Relaxed structures: I4/mcm Mo2B(001) on Pm-3m CuAu3(100)

1 cell of Mo2B(001) on 2 of CuAu3(100), with [100] along [011]; the film is strained by +2.2% and +2.2% in the plane and −1.7% along its normal. The learned potential PET-MAD placed the film on the substrate, for up to three pairs of terminations. DFT then relaxed up to 6 Å on each side of the interface, with the rest of the substrate held and the rest of the film rigid, and the same atoms of each slab alone.

The interface (18 Au, 10 B, 6 Cu and 20 Mo atoms), relaxed in r2SCAN+rVV10:
54
Lattice="3.9988 3.9988 0 -3.9988 3.9988 0 0 0 35.84" pbc="T T F"
Au 0.001 1.996 6.979
Au -1.998 3.995 6.978
Au 2 3.995 6.978
Au 0.001 5.995 6.979
Cu 0 0.001 8.918
Cu 0 4 8.918
Au -2 5.996 8.96
Au 1.999 5.996 8.96
Au 0.001 1.999 10.949
Au -1.999 3.998 10.948
Au 2 3.998 10.948
Au 0.001 5.998 10.949
Au -1.998 1.998 12.932
Cu -3.997 3.998 12.942
Cu 0.002 3.998 12.943
Au -1.997 5.997 12.932
Au 0.002 1.982 14.919
Au -1.98 3.997 14.92
Au 1.986 3.999 14.921
Au 0.004 6.013 14.922
Cu -3.993 4.004 16.822
Cu 0.001 3.99 16.823
Au -1.989 5.998 16.983
Au 1.998 5.994 16.995
Mo 0.036 2.452 18.978
Mo -2.459 4.027 18.978
Mo 2.48 3.966 18.982
Mo -0.026 5.514 18.981
B 2.004 5.99 20.074
B -1.99 5.991 20.269
Mo -0.031 1.342 21.259
Mo -1.342 3.949 21.258
Mo 1.357 4.028 21.258
Mo 0.048 6.64 21.258
B -1.99 5.989 22.273
B -1.99 1.99 22.587
Mo 0.064 2.622 23.603
Mo 2.641 3.935 23.601
Mo -2.622 4.045 23.601
Mo -0.046 5.355 23.6
B 2.009 5.988 24.597
B -1.99 5.989 24.953
Mo -0.031 1.348 25.928
Mo -1.35 3.948 25.929
Mo 1.367 4.027 25.929
Mo 0.049 6.629 25.928
B -1.99 5.987 26.983
B -1.99 1.989 27.093
Mo 0.006 2.623 28.222
Mo -2.625 3.988 28.224
Mo 2.645 3.992 28.223
Mo 0.011 5.351 28.223
B -1.991 5.988 28.832
B 2.007 5.987 28.889

The strained slab of I4/mcm Mo2B(001) alone (10 B and 20 Mo atoms), relaxed in r2SCAN+rVV10:
30
Lattice="3.9988 3.9988 0 -3.9988 3.9988 0 0 0 23.04" pbc="T T F"
Mo 0.132 2.602 6.598
Mo 2.617 3.869 6.597
Mo -2.593 4.113 6.597
Mo -0.113 5.386 6.596
B -1.989 1.991 7.354
B -1.989 5.991 7.866
Mo -0.052 1.382 8.807
Mo -1.378 3.929 8.808
Mo 1.4 4.055 8.807
Mo 0.074 6.601 8.807
B -1.989 5.992 9.837
B -1.989 1.993 10.182
Mo 0.069 2.634 11.165
Mo 2.651 3.934 11.165
Mo -2.629 4.05 11.165
Mo -0.047 5.35 11.165
B -1.988 1.993 12.156
B -1.988 5.992 12.512
Mo -0.029 1.351 13.487
Mo -1.348 3.951 13.488
Mo 1.369 4.031 13.488
Mo 0.051 6.633 13.487
B -1.988 5.99 14.542
B -1.988 1.993 14.652
Mo 0.008 2.627 15.781
Mo -2.623 3.992 15.783
Mo 2.647 3.996 15.782
Mo 0.013 5.354 15.782
B -1.989 1.992 16.448
B -1.989 5.991 16.391

The interface (18 Au, 10 B, 6 Cu and 20 Mo atoms), relaxed in r2SCAN+rVV10:
54
Lattice="3.9988 3.9988 0 -3.9988 3.9988 0 0 0 35.84" pbc="T T F"
Au -1.997 5.995 6.828
Au 2.002 5.995 6.828
Cu 0.001 0.002 7.057
Cu 0.001 4 7.057
Au -0.002 2 8.885
Au -2 4 8.887
Au 1.999 4 8.887
Au -0.002 5.999 8.885
Au -1.999 2 10.905
Au 2 2 10.905
Cu -0.005 4.001 10.886
Cu 3.994 4.001 10.886
Au 0.001 2 12.889
Au -1.999 4 12.894
Au 2 3.999 12.886
Au 0.001 5.999 12.891
Au 2.004 2.012 14.883
Cu -3.977 4 14.868
Cu -0.014 3.999 14.867
Au 2.001 5.987 14.882
Au -1.992 3.999 16.79
Au 2.005 4 16.789
Au 0.008 1.999 17.058
Au 0.006 6 17.07
Mo -1.959 2.468 19.117
Mo 0.505 3.965 19.14
Mo 3.507 4.035 19.14
Mo -2.022 5.526 19.118
B 0.008 5.999 20.206
B 0.009 1.999 20.393
Mo 2.047 2.651 21.405
Mo -3.337 3.959 21.4
Mo -0.645 4.038 21.401
Mo 1.968 5.347 21.405
B 0.008 1.999 22.413
B 0.008 5.998 22.726
Mo -1.936 2.633 23.748
Mo 0.643 3.942 23.746
Mo 3.373 4.055 23.745
Mo -2.045 5.364 23.748
B 0.008 5.998 24.741
B 0.008 2 25.097
Mo 2.048 2.64 26.072
Mo -3.35 3.958 26.073
Mo -0.633 4.037 26.073
Mo 1.968 5.356 26.072
B 0.009 1.998 27.127
B 0.009 5.998 27.237
Mo -1.994 2.633 28.367
Mo 0.645 4.002 28.367
Mo 3.372 3.998 28.369
Mo -1.988 5.361 28.367
B 0.007 1.999 28.976
B 0.007 5.997 29.033

The interface (18 Au, 10 B, 6 Cu and 20 Mo atoms), relaxed in r2SCAN+rVV10:
54
Lattice="3.9988 3.9988 0 -3.9988 3.9988 0 0 0 35.84" pbc="T T F"
Au 0.001 1.996 6.79
Au -1.998 3.995 6.789
Au 2 3.995 6.789
Au 0.001 5.995 6.79
Cu 0 0.001 8.729
Cu 0 4 8.729
Au -2 5.996 8.77
Au 1.999 5.996 8.77
Au 0.001 1.999 10.759
Au -1.999 3.998 10.758
Au 2 3.998 10.758
Au 0.001 5.998 10.759
Cu -0.001 0.002 12.748
Au 1.957 1.972 12.739
Cu -0.014 4.011 12.739
Au -1.959 2.038 12.753
Au 1.971 3.991 14.578
Au -2.011 4.044 14.714
Au 0.037 6.009 14.764
Au -0.091 1.985 15.014
Au 2.136 2.369 16.742
Cu -3.42 3.662 16.898
Cu -0.673 3.826 16.941
Au 1.716 5.231 17.05
B -2.529 5.004 18.296
Mo 0.891 3.141 19.092
Mo -0.391 5.645 19.055
Mo -1.901 3.007 19.154
Mo 3.447 4.453 19.155
B -2.487 5.091 20.092
B 1.474 5.057 20.441
Mo -0.449 1.694 21.407
Mo 2.119 3.009 21.399
Mo -0.576 4.452 21.405
Mo 0.86 7.123 21.415
B 1.49 5.063 22.389
B -2.504 5.066 22.773
Mo -1.863 3 23.742
Mo 0.856 3.127 23.739
Mo 3.431 4.422 23.741
Mo -0.442 5.7 23.739
B -2.504 5.061 24.725
B 1.494 5.061 25.115
Mo -0.461 1.7 26.093
Mo 2.131 3.017 26.094
Mo -0.549 4.422 26.093
Mo 0.855 7.105 26.093
B 1.493 5.06 27.128
B -2.505 5.061 27.298
Mo -1.899 3.065 28.347
Mo 0.88 3.058 28.348
Mo 3.494 4.446 28.347
Mo -0.509 5.67 28.348
B -2.507 5.059 29.056

The strained slab of I4/mcm Mo2B(001) alone (10 B and 20 Mo atoms), relaxed in r2SCAN+rVV10:
30
Lattice="3.9988 3.9988 0 -3.9988 3.9988 0 0 0 24" pbc="T T F"
B -2.513 5.078 6.658
Mo -1.903 3.064 7.398
Mo 0.875 3.093 7.397
Mo 3.47 4.468 7.397
Mo -0.499 5.688 7.397
B -2.513 5.078 8.461
B 1.486 5.078 8.65
Mo -0.464 1.697 9.658
Mo 2.104 3.029 9.658
Mo -0.563 4.459 9.658
Mo 0.867 7.126 9.659
B 1.486 5.078 10.654
B -2.514 5.077 11.027
Mo -1.872 3.016 11.998
Mo 0.846 3.143 11.995
Mo 3.421 4.437 11.997
Mo -0.451 5.716 11.996
B -2.513 5.077 12.981
B 1.484 5.077 13.371
Mo -0.47 1.716 14.35
Mo -0.559 4.438 14.349
Mo 0.846 7.12 14.35
Mo 2.122 3.032 14.351
B 1.483 5.076 15.384
B -2.514 5.076 15.555
Mo -1.908 3.08 16.603
Mo 0.87 3.073 16.604
Mo 3.484 4.461 16.603
Mo -0.518 5.685 16.604
B -2.516 5.074 17.313
